Relaxed structures: Mg2Zr3Pd3

One point defect at a time was put into Mg2Zr3Pd3: Zr-on-Mg antisite; Mg-on-Zr antisite; Pd vacancy. The perfect cell has 32 atoms. Its lattice was held, and the atoms relaxed.

Mg2Zr3Pd3 (P63/mcm), relaxed in r2SCAN (VASP):
{"group": "P6_3/mcm", "cell": {"a": 7.972, "c": 5.467}, "sites": [["Mg", "4d", "1/3", "2/3", 0], ["Pd", "6g", 0, 0.3968, 0.75], ["Zr", "6g", 0, 0.2479, 0.25]]}

Mg2Zr3Pd3 (P63/mcm), relaxed in PBEsol (VASP):
{"group": "P6_3/mcm", "cell": {"a": 7.919, "c": 5.41}, "sites": [["Mg", "4d", "1/3", "2/3", 0], ["Pd", "6g", 0, 0.3976, 0.75], ["Zr", "6g", 0, 0.2472, 0.25]]}

A neutral Zr-on-Mg antisite in Mg2Zr3Pd3 (P63/mcm), 32-atom cell, relaxed in r2SCAN (VASP):
{"group": "P312", "cell": {"a": 7.972, "c": 10.935}, "sites": [["Mg", "1d", "1/3", "2/3", 0.5], ["Mg", "1e", "2/3", "1/3", 0], ["Mg", "1f", "2/3", "1/3", 0.5], ["Mg", "2h", "1/3", "2/3", 0.257], ["Mg", "2i", "2/3", "1/3", 0.2504], ["Pd", "6l", 0.003, 0.4018, 0.8742], ["Pd", "6l", 0.3966, 0.0009, 0.3755], ["Zr", "1c", "1/3", "2/3", 0], ["Zr", "6l", 0.2469, 0.0026, 0.1279], ["Zr", "6l", 0.2499, 0.0004, 0.6238]]}

A neutral Zr-on-Mg antisite in Mg2Zr3Pd3 (P63/mcm), 32-atom cell, relaxed in PBEsol (VASP):
{"group": "P312", "cell": {"a": 7.919, "c": 10.82}, "sites": [["Mg", "1d", "1/3", "2/3", 0.5], ["Mg", "1e", "2/3", "1/3", 0], ["Mg", "1f", "2/3", "1/3", 0.5], ["Mg", "2h", "1/3", "2/3", 0.2569], ["Mg", "2i", "2/3", "1/3", 0.2503], ["Pd", "6l", 0.003, 0.4025, 0.8739], ["Pd", "6l", 0.3974, 0.0009, 0.3756], ["Zr", "1c", "1/3", "2/3", 0], ["Zr", "6l", 0.2462, 0.0027, 0.1277], ["Zr", "6l", 0.249, 0.0005, 0.6239]]}

A neutral Mg-on-Zr antisite in Mg2Zr3Pd3 (P63/mcm), 32-atom cell, relaxed in r2SCAN (VASP):
{"group": "Amm2", "cell": {"a": 10.935, "b": 13.807, "c": 7.972}, "sites": [["Mg", "2a", 0, 0, 0.2497], ["Mg", "8f", 0.1248, 0.1661, 0.499], ["Mg", "8f", 0.375, 0.1675, 0.4992], ["Pd", "2a", 0, 0, 0.6026], ["Pd", "2b", 0.5, 0, 0.605], ["Pd", "4c", 0.2558, 0, 0.3977], ["Pd", "4d", 0, 0.2001, 0.1991], ["Pd", "4e", 0.5, 0.1989, 0.1972], ["Pd", "8f", 0.2507, 0.1984, 0.8011], ["Zr", "2b", 0.5, 0, 0.2445], ["Zr", "4c", 0.2501, 0, 0.7539], ["Zr", "4d", 0, 0.1231, 0.8755], ["Zr", "4e", 0.5, 0.1236, 0.8778], ["Zr", "8f", 0.245, 0.123, 0.1246]]}

A neutral Mg-on-Zr antisite in Mg2Zr3Pd3 (P63/mcm), 32-atom cell, relaxed in PBEsol (VASP):
{"group": "Amm2", "cell": {"a": 10.82, "b": 13.716, "c": 7.919}, "sites": [["Mg", "2a", 0, 0, 0.248], ["Mg", "8f", 0.125, 0.1661, 0.4992], ["Mg", "8f", 0.3751, 0.1675, 0.4993], ["Pd", "2a", 0, 0, 0.6028], ["Pd", "2b", 0.5, 0, 0.6041], ["Pd", "4c", 0.2558, 0, 0.3983], ["Pd", "4d", 0, 0.2006, 0.1995], ["Pd", "4e", 0.5, 0.1991, 0.1975], ["Pd", "8f", 0.2507, 0.1987, 0.8007], ["Zr", "2b", 0.5, 0, 0.244], ["Zr", "4c", 0.25, 0, 0.7546], ["Zr", "4d", 0, 0.1226, 0.8761], ["Zr", "4e", 0.5, 0.1232, 0.8782], ["Zr", "8f", 0.2453, 0.1227, 0.124]]}

A neutral Pd vacancy in Mg2Zr3Pd3 (P63/mcm), 32-atom cell, relaxed in r2SCAN (VASP):
{"group": "Amm2", "cell": {"a": 10.935, "b": 13.807, "c": 7.972}, "sites": [["Mg", "8f", 0.1252, 0.1659, 0.5011], ["Mg", "8f", 0.3749, 0.1688, 0.4971], ["Pd", "2b", 0.5, 0, 0.5988], ["Pd", "4c", 0.2599, 0, 0.3967], ["Pd", "4d", 0, 0.1993, 0.2041], ["Pd", "4e", 0.5, 0.198, 0.1955], ["Pd", "8f", 0.2461, 0.1958, 0.7979], ["Zr", "2a", 0, 0, 0.2633], ["Zr", "2b", 0.5, 0, 0.2418], ["Zr", "4c", 0.251, 0, 0.7504], ["Zr", "4d", 0, 0.1211, 0.8857], ["Zr", "4e", 0.5, 0.1235, 0.8711], ["Zr", "8f", 0.2486, 0.1238, 0.1255]]}

A neutral Pd vacancy in Mg2Zr3Pd3 (P63/mcm), 32-atom cell, relaxed in PBEsol (VASP):
{"group": "Amm2", "cell": {"a": 10.82, "b": 13.716, "c": 7.919}, "sites": [["Mg", "8f", 0.1248, 0.1641, 0.5012], ["Mg", "8f", 0.3748, 0.1692, 0.4976], ["Pd", "2b", 0.5, 0, 0.5974], ["Pd", "4c", 0.2615, 0, 0.3967], ["Pd", "4d", 0, 0.2, 0.2047], ["Pd", "4e", 0.5, 0.1984, 0.1958], ["Pd", "8f", 0.2452, 0.1964, 0.798], ["Zr", "2a", 0, 0, 0.2584], ["Zr", "2b", 0.5, 0, 0.2411], ["Zr", "4c", 0.2515, 0, 0.7525], ["Zr", "4d", 0, 0.12, 0.8855], ["Zr", "4e", 0.5, 0.123, 0.8714], ["Zr", "8f", 0.2485, 0.1237, 0.1251]]}
